Relaxed surfaces of CoAl2O4 (Fd-3m)

Miller indices refer to the conventional cell with roughly a = 8.1 Å. A slab's termination, or an adsorbate's site, needn't be the most stable one. Unless it was free, the lattice is the bulk crystal's, which may come from another functional.

A (100) slab (24 Al, 12 Co and 48 O atoms), relaxed in HSE06 with the first 46 atoms held:
84
Lattice="8.0737 0 0 0 8.0737 0 0 0 26.1306" pbc="T T F"
Al 2.04 4.059 9.993
Al 4.015 6.033 9.993
O 7.961 0.114 10.126
O 6.168 1.905 10.126
Al 0.001 2.02 10.087
O 3.942 4.131 10.124
O 2.114 5.961 10.124
Al 6.054 8.072 10.087
Co 3.028 1.009 11.087
Co 7.065 5.046 11.086
O 2.141 4.159 11.924
O 3.915 5.934 11.924
O 6.178 0.123 11.961
O 7.951 1.896 11.961
Al 4.037 4.033 12.034
Al 2.018 6.059 12.034
Al 6.046 2.024 12.055
Al 0.009 8.068 12.055
O 4.154 2.134 12.181
O 5.935 3.915 12.172
O 0.121 6.178 12.172
O 1.901 7.958 12.181
Co 1.034 3.028 13.065
Co 5.021 7.065 13.065
O 4.154 3.921 13.95
O 1.901 6.171 13.95
O 5.935 2.141 13.959
O 0.121 7.951 13.959
Al 4.037 2.022 14.097
Al 6.046 4.032 14.076
Al 0.009 6.061 14.076
Al 2.018 8.07 14.097
O 3.915 0.122 14.207
O 2.141 1.897 14.207
O 7.951 4.16 14.17
O 6.178 5.933 14.17
Co 7.065 1.009 15.045
Co 3.028 5.046 15.043
O 2.114 0.094 16.007
O 3.942 1.924 16.007
Al 0.001 4.035 16.044
O 6.168 4.151 16.005
O 7.961 5.941 16.005
Al 6.054 6.057 16.044
Al 4.015 0.022 16.138
Al 2.04 1.996 16.138
Co 7.065 1.009 7.265
O 2.138 0.211 7.874
O 3.918 1.807 7.874
O 6.266 4.156 7.874
O 7.863 5.936 7.874
O 0.136 2.155 8.019
O 5.919 7.938 8.019
Al 2.131 2.027 8.149
O 1.838 3.857 8.113
Al 0.009 4.149 8.148
Al 6.047 5.943 8.148
O 4.217 6.235 8.113
Al 3.924 8.065 8.149
Co 5.037 3.037 8.852
Co 1.018 7.055 8.852
O 1.879 2.131 9.974
O 0.112 3.898 9.973
O 5.943 6.195 9.973
O 4.176 7.961 9.974
O 0.112 2.158 16.157
O 1.879 3.924 16.157
O 4.176 6.168 16.157
O 5.943 7.935 16.157
Co 5.037 3.019 17.278
Co 1.018 7.074 17.278
Al 6.047 0.112 17.982
Al 0.009 1.906 17.982
O 1.838 2.198 18.017
Al 2.131 4.028 17.982
Al 3.924 6.064 17.982
O 4.217 7.894 18.017
O 0.136 3.901 18.112
O 5.919 6.191 18.112
O 7.863 0.119 18.257
O 6.266 1.899 18.257
O 3.918 4.248 18.257
O 2.138 5.844 18.257
Co 7.065 5.046 18.866
